Relaxed structures: C2/m ZnV2O6(001) on C2/c BiVO4(110)

2 cells of ZnV2O6(001) on 1 of BiVO4(110), with [1-10] along [001]; the film is strained by +3.8% and −3.3% in the plane and +0.6% along its normal. The learned potential PET-MAD placed the film on the substrate, for up to three pairs of terminations. DFT then relaxed up to 6 Å on each side of the interface, with the rest of the substrate held and the rest of the film rigid, and the same atoms of each slab alone.

The interface (8 Bi, 80 O, 24 V and 8 Zn atoms), relaxed in r2SCAN+rVV10:
120
Lattice="5.1104 0 0 -2.5544 6.323 0 0 0 56" pbc="T T F"
O 2.999 3.998 6.596
Bi 1.324 2.122 6.829
O -0.644 6.286 7.009
O 4.568 1.022 7.472
V -1.162 4.812 7.672
O 0.271 3.776 7.967
O 2.407 2.218 8.68
V 3.817 1.169 8.971
O -1.978 5.037 9.21
O 0.594 6.094 9.739
O -0.105 1.76 10.006
Bi 1.328 3.891 10.066
Bi 1.304 0.146 11.316
O 2.586 2.226 11.431
O -0.561 4.168 11.66
O 1.994 5.145 12.092
V 3.836 2.811 12.449
O 0.003 1.681 12.74
O 2.558 0.281 13.336
V 1.281 5.473 13.627
O 3.123 3.14 13.984
O 0.568 4.116 14.416
O 2.558 6.018 14.659
Bi 1.28 1.78 14.791
Bi -1.275 4.433 15.965
O 2.557 0.195 16.096
O -0.563 2.097 16.34
O 1.992 3.074 16.772
V 3.834 0.74 17.129
O 2.557 5.932 17.419
O 0.002 4.533 18.016
V 1.279 3.402 18.307
O 3.121 1.069 18.664
O 0.576 2.022 19.032
O 2.558 3.932 19.356
Bi -1.279 6.054 19.435
Bi 3.805 2.361 20.677
O 0.103 4.365 20.696
O 4.516 0.044 20.958
O 1.933 1.141 21.448
V 1.314 4.974 21.736
O 2.69 3.912 22.161
O -0.137 2.458 22.819
V 1.174 1.32 22.997
O 0.488 5.305 23.149
O -2.02 6.232 23.647
Bi -1.237 4.169 24.023
O 2.313 1.921 24.127
O 1.542 3.766 25.504
O 2.897 0.109 25.84
V 2.444 1.871 26.059
O 3.87 2.561 26.506
V 1.324 5.138 26.519
O -2.247 5.66 26.894
O 1.451 1.809 27.381
O 0.433 4.619 27.87
Zn -0.137 2.699 28.315
Zn -1.233 5.654 28.485
O 4.384 0.885 29.055
O 3.224 3.787 29.082
O 0.864 3.033 30.096
O -0.449 6.29 30.089
V 3.661 0.493 30.489
V 2.368 3.591 30.512
O 1.986 5.302 31.025
O 3.229 2.119 31.162
O 0.167 1.091 31.792
O -1.11 4.252 31.792
V -0.245 2.753 32.385
V -1.522 5.915 32.385
O 2.578 0.093 32.802
O 1.301 3.255 32.802
O 4.066 2.494 33.832
O 2.789 5.656 33.832
Zn 3.567 0.466 34.477
Zn 2.29 3.628 34.477
O 1.785 1.585 35.121
O 0.507 4.747 35.121
O 4.548 0.828 36.158
O 3.271 3.989 36.158
V 0.987 1.327 36.568
V -0.29 4.489 36.568
O 0.572 2.991 37.163
O -0.705 6.153 37.163
O 2.622 1.958 37.822
O 1.345 5.12 37.822
V 3.487 0.46 38.415
V 2.21 3.621 38.415
O -0.077 0.961 38.832
O -1.354 4.123 38.832
O 2.688 0.2 39.862
O 1.411 3.362 39.862
Zn 0.911 1.334 40.508
Zn -0.366 4.495 40.508
O -0.871 2.453 41.151
O -2.148 5.615 41.151
O 1.893 1.696 42.188
O 0.616 4.857 42.188
V 3.442 2.195 42.598
V 2.165 5.356 42.598
O 4.304 0.698 43.194
O 3.027 3.859 43.194
O -0.034 2.826 43.852
O -1.311 5.988 43.852
V 0.821 1.329 44.462
V -0.456 4.49 44.462
O 2.344 1.868 44.91
O 1.067 5.03 44.91
O 0.007 1.016 45.873
O -1.27 4.177 45.873
Zn 3.324 2.224 46.582
Zn 2.047 5.386 46.582
O 2.944 0.279 47.349
O 1.666 3.441 47.349
O -0.695 2.546 48.188
O -1.972 5.708 48.188
V 0.751 3.1 48.709
V -0.526 6.262 48.709
O 1.604 1.608 49.392
O 0.327 4.77 49.392

The strained slab of C2/m ZnV2O6(001) alone (48 O, 16 V and 8 Zn atoms), relaxed in r2SCAN+rVV10:
72
Lattice="5.1104 0 0 -2.5544 6.323 0 0 0 38.4" pbc="T T F"
O 2.872 0.181 7.304
O 1.594 3.343 7.304
V 2.46 1.854 7.979
V 1.183 5.016 7.979
O 3.913 2.409 8.483
O 2.636 5.571 8.483
O 1.564 1.518 9.351
O 0.287 4.679 9.351
Zn -0.123 2.729 10.106
Zn -1.399 5.89 10.106
O 4.487 0.776 10.799
O 3.21 3.937 10.798
O 0.863 3.087 11.773
O -0.414 6.249 11.773
V 3.664 0.463 12.212
V 2.387 3.624 12.212
O 3.247 2.132 12.812
O 1.97 5.294 12.812
O 0.174 1.097 13.505
O -1.103 4.258 13.505
V -0.237 2.76 14.098
V -1.515 5.921 14.098
O 2.586 0.1 14.515
O 1.309 3.261 14.515
O 4.074 2.5 15.545
O 2.796 5.662 15.545
Zn 3.575 0.472 16.191
Zn 2.297 3.634 16.191
O 1.792 1.591 16.834
O 0.515 4.753 16.834
O 4.556 0.834 17.871
O 3.279 3.995 17.871
V 0.995 1.333 18.281
V -0.282 4.495 18.281
O 0.579 2.997 18.877
O -0.698 6.159 18.877
O 2.629 1.964 19.535
O 1.352 5.126 19.535
V 3.495 0.466 20.128
V 2.217 3.627 20.128
O -0.07 0.967 20.545
O -1.347 4.129 20.545
O 2.695 0.206 21.575
O 1.418 3.368 21.575
Zn 0.919 1.34 22.221
Zn -0.358 4.502 22.221
O -0.864 2.459 22.864
O -2.141 5.621 22.864
O 1.901 1.702 23.901
O 0.623 4.863 23.901
V 3.45 2.201 24.311
V 2.172 5.362 24.311
O 4.311 0.704 24.907
O 3.034 3.865 24.907
O -0.026 2.832 25.565
O -1.303 5.994 25.565
V 0.829 1.335 26.175
V -0.449 4.497 26.175
O 2.352 1.874 26.623
O 1.075 5.036 26.623
O 0.014 1.022 27.586
O -1.263 4.184 27.586
Zn 3.331 2.23 28.295
Zn 2.054 5.392 28.295
O 2.951 0.286 29.062
O 1.674 3.447 29.062
O -0.688 2.553 29.902
O -1.965 5.714 29.902
V 0.759 3.106 30.422
V -0.518 6.268 30.422
O 1.611 1.614 31.106
O 0.334 4.776 31.106
